Relaxed structures from a DFT study of these cases, among others:
- a bilayer of WSSe (Se-W-S from the bottom) on WSe2 in AbA BcB stacking; sites lettered from the bottom, anions in capitals, strained to a common lattice
- a bilayer of WSSe (Se-W-S from the bottom) on WSe2 in AbA CaC stacking; sites lettered from the bottom, anions in capitals, strained to a common lattice
- a bilayer of WSSe (Se-W-S from the bottom) on WSe2 midway between AbA BcB and AbA CaC stacking; sites lettered from the bottom, anions in capitals, strained to a common lattice
- a bilayer of WSSe (Se-W-S from the bottom) on WSe2 in AbA AbA stacking; sites lettered from the bottom, anions in capitals, strained to a common lattice
- a bilayer of WSSe (Se-W-S from the bottom) on WSe2 sliding from AbA BcB to AbA CaC stacking; sites lettered from the bottom, anions in capitals, strained to a common lattice
- a bilayer of WSSe (Se-W-S from the bottom) on WSe2 with its upper layer shifted 1/6 of the cell's long diagonal from AbA AbA stacking; sites lettered from the bottom, anions in capitals, strained to a common lattice
- a bilayer of WSSe (Se-W-S from the bottom) on WSe2 with its upper layer shifted 5/12 of the cell's long diagonal from AbA AbA stacking; sites lettered from the bottom, anions in capitals, strained to a common lattice
- a bilayer of WSSe (Se-W-S from the bottom) on WSe2 with its upper layer shifted 7/12 of the cell's long diagonal from AbA AbA stacking; sites lettered from the bottom, anions in capitals, strained to a common lattice

They can include metastable forms, forms that only their symmetry keeps from distorting, and reference structures, such as a clean host or a free molecule. Many lattices were held, and may come from another functional.

A free-standing sheet (1 S, 3 Se and 2 W atoms), relaxed in r2SCAN+rVV10:
6
Lattice="2.8303 -1.6341 0 2.8303 1.6341 0 0 0 24" pbc="T T F"
Se 0 0 6.775
W 1.887 0 8.455
Se 0 0 10.136
Se 0 0 14.014
W 1.887 0 15.704
S 0 0 17.225

A free-standing sheet (1 S, 3 Se and 2 W atoms), relaxed in r2SCAN+rVV10 with the layers' lateral shift held:
6
Lattice="2.8303 -1.6341 0 2.8303 1.6341 0 0 0 24" pbc="T T F"
Se 0.003 0 6.896
W 1.887 0 8.576
Se 5.658 0 10.257
Se 0.946 0 13.893
W 2.83 0 15.583
S 0.941 0 17.104

A free-standing sheet (1 S, 3 Se and 2 W atoms), relaxed in r2SCAN+rVV10:
6
Lattice="2.8303 -1.6341 0 2.8303 1.6341 0 0 0 24" pbc="T T F"
Se 0 0 7.058
W 1.887 0 8.737
Se 0 0 10.418
Se 1.887 0 13.731
W 3.774 0 15.421
S 1.887 0 16.942

A free-standing sheet (1 S, 3 Se and 2 W atoms), relaxed in r2SCAN+rVV10 with the layers' lateral shift held:
6
Lattice="2.8303 -1.6341 0 2.8303 1.6341 0 0 0 24" pbc="T T F"
Se 5.659 0 7.032
W 1.887 0 8.712
Se 0.001 0 10.393
Se 2.357 0 13.757
W 4.246 0 15.447
S 2.36 0 16.968

A free-standing sheet (1 S, 3 Se and 2 W atoms), relaxed in r2SCAN+rVV10 with the layers' lateral shift held:
6
Lattice="2.8303 -1.6341 0 2.8303 1.6341 0 0 0 24" pbc="T T F"
Se 0 0 7.01
W 1.887 0 8.689
Se 0 0 10.37
Se 2.83 0 13.779
W 4.717 0 15.469
S 2.83 0 16.99

A free-standing sheet (1 S, 3 Se and 2 W atoms), relaxed in r2SCAN+rVV10 with the layers' lateral shift held:
6
Lattice="2.8303 -1.6341 0 2.8303 1.6341 0 0 0 24" pbc="T T F"
Se 0.001 0 7.032
W 1.887 0 8.712
Se 5.66 0 10.392
Se 3.303 0 13.756
W 5.189 0 15.447
S 3.301 0 16.968

A free-standing sheet (1 S, 3 Se and 2 W atoms), relaxed in r2SCAN+rVV10:
6
Lattice="2.8303 -1.6341 0 2.8303 1.6341 0 0 0 24" pbc="T T F"
Se 0 0 7.059
W 1.887 0 8.739
Se 0 0 10.419
Se 3.774 0 13.73
W 0 0 15.42
S 3.774 0 16.941

A free-standing sheet (1 S, 3 Se and 2 W atoms), relaxed in r2SCAN+rVV10 with the layers' lateral shift held:
6
Lattice="2.8303 -1.6341 0 2.8303 1.6341 0 0 0 24" pbc="T T F"
Se 5.658 0 6.896
W 1.887 0 8.576
Se 0.003 0 10.257
Se 4.714 0 13.893
W 0.944 0 15.583
S 4.72 0 17.104

A free-standing sheet (1 S, 1 Se and 1 W atoms), relaxed in rev-vdW-DF2:
3
Lattice="2.8272 -1.6323 0 2.8272 1.6323 0 0 0 18" pbc="T T F"
S 0 0 7.379
W 1.885 0 8.913
Se 0 0 10.621

A free-standing sheet (1 S, 3 Se and 2 W atoms), relaxed in rev-vdW-DF2:
6
Lattice="2.8272 -1.6323 0 2.8272 1.6323 0 0 0 24" pbc="T T F"
Se 0 0 6.778
W 1.885 0 8.477
Se 0 0 10.178
Se 0 0 13.978
W 1.885 0 15.689
S 0 0 17.222

A free-standing sheet (1 S, 3 Se and 2 W atoms), relaxed in rev-vdW-DF2 with the layers' lateral shift held:
6
Lattice="2.8272 -1.6323 0 2.8272 1.6323 0 0 0 24" pbc="T T F"
Se 0.003 0 6.895
W 1.885 0 8.594
Se 5.651 0 10.296
Se 0.945 0 13.861
W 2.827 0 15.571
S 0.94 0 17.105

A free-standing sheet (1 S, 3 Se and 2 W atoms), relaxed in rev-vdW-DF2:
6
Lattice="2.8272 -1.6323 0 2.8272 1.6323 0 0 0 24" pbc="T T F"
Se 0 0 7.072
W 1.885 0 8.771
Se 0 0 10.473
Se 1.885 0 13.684
W 3.77 0 15.394
S 1.885 0 16.928

A free-standing sheet (1 S, 3 Se and 2 W atoms), relaxed in rev-vdW-DF2 with the layers' lateral shift held:
6
Lattice="2.8272 -1.6323 0 2.8272 1.6323 0 0 0 24" pbc="T T F"
Se 5.653 0 7.041
W 1.885 0 8.74
Se 0.001 0 10.441
Se 2.355 0 13.716
W 4.241 0 15.425
S 2.357 0 16.959

A free-standing sheet (1 S, 3 Se and 2 W atoms), relaxed in rev-vdW-DF2 with the layers' lateral shift held:
6
Lattice="2.8272 -1.6323 0 2.8272 1.6323 0 0 0 24" pbc="T T F"
Se 0 0 7.015
W 1.885 0 8.714
Se 0 0 10.415
Se 2.827 0 13.741
W 4.712 0 15.452
S 2.827 0 16.985

A free-standing sheet (1 S, 3 Se and 2 W atoms), relaxed in rev-vdW-DF2 with the layers' lateral shift held:
6
Lattice="2.8272 -1.6323 0 2.8272 1.6323 0 0 0 24" pbc="T T F"
Se 0.001 0 7.041
W 1.885 0 8.741
Se 5.653 0 10.441
Se 3.3 0 13.715
W 5.183 0 15.425
S 3.297 0 16.959

A free-standing sheet (1 S, 3 Se and 2 W atoms), relaxed in rev-vdW-DF2:
6
Lattice="2.8272 -1.6323 0 2.8272 1.6323 0 0 0 24" pbc="T T F"
Se 0 0 7.073
W 1.885 0 8.772
Se 0 0 10.473
Se 3.77 0 13.683
W 0 0 15.394
S 3.77 0 16.927

A free-standing sheet (1 S, 3 Se and 2 W atoms), relaxed in rev-vdW-DF2 with the layers' lateral shift held:
6
Lattice="2.8272 -1.6323 0 2.8272 1.6323 0 0 0 24" pbc="T T F"
Se 5.652 0 6.895
W 1.885 0 8.595
Se 0.003 0 10.296
Se 4.709 0 13.861
W 0.943 0 15.571
S 4.715 0 17.105

A free-standing sheet (1 S, 1 Se and 1 W atoms), relaxed in optB86b-vdW:
3
Lattice="2.8253 -1.6312 0 2.8253 1.6312 0 0 0 18" pbc="T T F"
S 0 0 7.378
W 1.884 0 8.913
Se 0 0 10.622

A free-standing sheet (1 S, 3 Se and 2 W atoms), relaxed in optB86b-vdW:
6
Lattice="2.8253 -1.6312 0 2.8253 1.6312 0 0 0 24" pbc="T T F"
Se 0 0 6.773
W 1.884 0 8.473
Se 0 0 10.175
Se 0 0 13.981
W 1.884 0 15.692
S 0 0 17.227

A free-standing sheet (1 S, 3 Se and 2 W atoms), relaxed in optB86b-vdW with the layers' lateral shift held:
6
Lattice="2.8253 -1.6312 0 2.8253 1.6312 0 0 0 24" pbc="T T F"
Se 0.003 0 6.889
W 1.884 0 8.589
Se 5.648 0 10.291
Se 0.945 0 13.865
W 2.825 0 15.576
S 0.939 0 17.111

A free-standing sheet (1 S, 3 Se and 2 W atoms), relaxed in optB86b-vdW:
6
Lattice="2.8253 -1.6312 0 2.8253 1.6312 0 0 0 24" pbc="T T F"
Se 0 0 7.062
W 1.884 0 8.762
Se 0 0 10.464
Se 1.884 0 13.693
W 3.767 0 15.403
S 1.884 0 16.938

A free-standing sheet (1 S, 3 Se and 2 W atoms), relaxed in optB86b-vdW with the layers' lateral shift held:
6
Lattice="2.8253 -1.6312 0 2.8253 1.6312 0 0 0 24" pbc="T T F"
Se 5.649 0 7.034
W 1.883 0 8.733
Se 0.001 0 10.435
Se 2.353 0 13.721
W 4.238 0 15.432
S 2.355 0 16.966

A free-standing sheet (1 S, 3 Se and 2 W atoms), relaxed in optB86b-vdW with the layers' lateral shift held:
6
Lattice="2.8253 -1.6312 0 2.8253 1.6312 0 0 0 24" pbc="T T F"
Se 0 0 7.007
W 1.884 0 8.707
Se 0 0 10.409
Se 2.826 0 13.748
W 4.709 0 15.459
S 2.825 0 16.993

A free-standing sheet (1 S, 3 Se and 2 W atoms), relaxed in optB86b-vdW with the layers' lateral shift held:
6
Lattice="2.8253 -1.6312 0 2.8253 1.6312 0 0 0 24" pbc="T T F"
Se 0.001 0 7.034
W 1.884 0 8.734
Se 5.65 0 10.435
Se 3.298 0 13.721
W 5.18 0 15.432
S 3.295 0 16.966

A free-standing sheet (1 S, 3 Se and 2 W atoms), relaxed in optB86b-vdW:
6
Lattice="2.8253 -1.6312 0 2.8253 1.6312 0 0 0 24" pbc="T T F"
Se 0 0 7.063
W 1.884 0 8.763
Se 0 0 10.464
Se 3.767 0 13.692
W 0 0 15.403
S 3.767 0 16.937

A free-standing sheet (1 S, 3 Se and 2 W atoms), relaxed in optB86b-vdW with the layers' lateral shift held:
6
Lattice="2.8253 -1.6312 0 2.8253 1.6312 0 0 0 24" pbc="T T F"
Se 5.648 0 6.889
W 1.883 0 8.589
Se 0.003 0 10.291
Se 4.706 0 13.865
W 0.942 0 15.576
S 4.711 0 17.111

A free-standing sheet (1 S, 1 Se and 1 W atoms), relaxed in LDA:
3
Lattice="2.7887 -1.6101 0 2.7887 1.6101 0 0 0 18" pbc="T T F"
S 0 0 7.394
W 1.859 0 8.913
Se 0 0 10.606

A free-standing sheet (1 S, 3 Se and 2 W atoms), relaxed in LDA:
6
Lattice="2.7887 -1.6101 0 2.7887 1.6101 0 0 0 24" pbc="T T F"
Se 0 0 6.798
W 1.859 0 8.481
Se 0 0 10.166
Se 0 0 13.988
W 1.859 0 15.682
S 0 0 17.202

A free-standing sheet (1 S, 3 Se and 2 W atoms), relaxed in LDA with the layers' lateral shift held:
6
Lattice="2.7887 -1.6101 0 2.7887 1.6101 0 0 0 24" pbc="T T F"
Se 0.002 0 6.937
W 1.859 0 8.62
Se 5.575 0 10.305
Se 0.932 0 13.849
W 2.789 0 15.543
S 0.928 0 17.063

A free-standing sheet (1 S, 3 Se and 2 W atoms), relaxed in LDA:
6
Lattice="2.7887 -1.6101 0 2.7887 1.6101 0 0 0 24" pbc="T T F"
Se 0 0 7.154
W 1.859 0 8.836
Se 0 0 10.523
Se 1.859 0 13.632
W 3.718 0 15.326
S 1.859 0 16.846

A free-standing sheet (1 S, 3 Se and 2 W atoms), relaxed in LDA with the layers' lateral shift held:
6
Lattice="2.7887 -1.6101 0 2.7887 1.6101 0 0 0 24" pbc="T T F"
Se 5.576 0 7.114
W 1.859 0 8.797
Se 0.002 0 10.483
Se 2.323 0 13.671
W 4.183 0 15.366
S 2.325 0 16.886

A free-standing sheet (1 S, 3 Se and 2 W atoms), relaxed in LDA with the layers' lateral shift held:
6
Lattice="2.7887 -1.6101 0 2.7887 1.6101 0 0 0 24" pbc="T T F"
Se -0.001 0 7.084
W 1.859 0 8.767
Se 0.001 0 10.453
Se 2.789 0 13.701
W 4.648 0 15.396
S 2.788 0 16.916

A free-standing sheet (1 S, 3 Se and 2 W atoms), relaxed in LDA with the layers' lateral shift held:
6
Lattice="2.7887 -1.6101 0 2.7887 1.6101 0 0 0 24" pbc="T T F"
Se 0.001 0 7.115
W 1.859 0 8.799
Se 5.577 0 10.484
Se 3.255 0 13.669
W 5.113 0 15.365
S 3.252 0 16.885

A free-standing sheet (1 S, 3 Se and 2 W atoms), relaxed in LDA:
6
Lattice="2.7887 -1.6101 0 2.7887 1.6101 0 0 0 24" pbc="T T F"
Se 0 0 7.155
W 1.859 0 8.839
Se 0 0 10.524
Se 3.718 0 13.629
W 0 0 15.325
S 3.718 0 16.845

A free-standing sheet (1 S, 3 Se and 2 W atoms), relaxed in LDA with the layers' lateral shift held:
6
Lattice="2.7887 -1.6101 0 2.7887 1.6101 0 0 0 24" pbc="T T F"
Se 5.576 0 6.937
W 1.859 0 8.621
Se 0.002 0 10.306
Se 4.646 0 13.848
W 0.93 0 15.543
S 4.65 0 17.063

A free-standing sheet (1 S, 3 Se and 2 W atoms), relaxed in r2SCAN+rVV10 with the layers' lateral shift held:
6
Lattice="2.8303 -1.6341 0 2.8303 1.6341 0 0 0 24" pbc="T T F"
Se 2.83 1.631 6.96
W 1.887 0 8.639
Se 2.83 -1.631 10.32
Se 2.83 0.405 13.829
W 4.717 0.409 15.519
S 2.83 0.411 17.04
